Relaxed surfaces of HgS (Pnma)

Miller indices refer to the conventional cell with roughly a = 7.7 Å, b = 4.2 Å, c = 6.3 Å. A slab's termination, or an adsorbate's site, needn't be the most stable one. Unless it was free, the lattice is the bulk crystal's, which may come from another functional.

A (210) slab (16 Hg and 16 S atoms), relaxed in r2SCAN+D4 with the first 12 atoms held:
32
Lattice="6.2978 0 0 0 11.2485 0 0 0 24.3126" pbc="T T F"
S 1.578 4.086 10.577
S 1.571 9.71 10.577
S 4.72 1.621 10.923
S 4.727 7.246 10.923
Hg 3.524 5.132 11.618
Hg 5.923 10.756 11.618
Hg 0.375 3.401 12.694
Hg 2.774 9.025 12.694
S 1.578 1.288 13.389
S 1.571 6.912 13.389
S 4.727 4.447 13.735
S 4.72 10.072 13.735
S 1.55 1.296 7.74
Hg 3.037 3.135 7.705
S 1.599 6.921 7.74
Hg 0.111 8.759 7.705
S 4.913 4.502 7.797
S 4.534 10.126 7.797
Hg 5.956 2.466 8.853
Hg 3.491 8.091 8.853
Hg 2.849 0.483 9.806
Hg 0.3 6.108 9.806
Hg 3.449 2.426 14.507
Hg 5.998 8.05 14.507
Hg 0.342 0.443 15.46
Hg 2.807 6.067 15.46
S 1.764 4.031 16.515
S 1.385 9.656 16.515
S 4.748 1.613 16.573
Hg 6.186 5.399 16.608
S 4.699 7.237 16.573
Hg 3.26 11.023 16.608
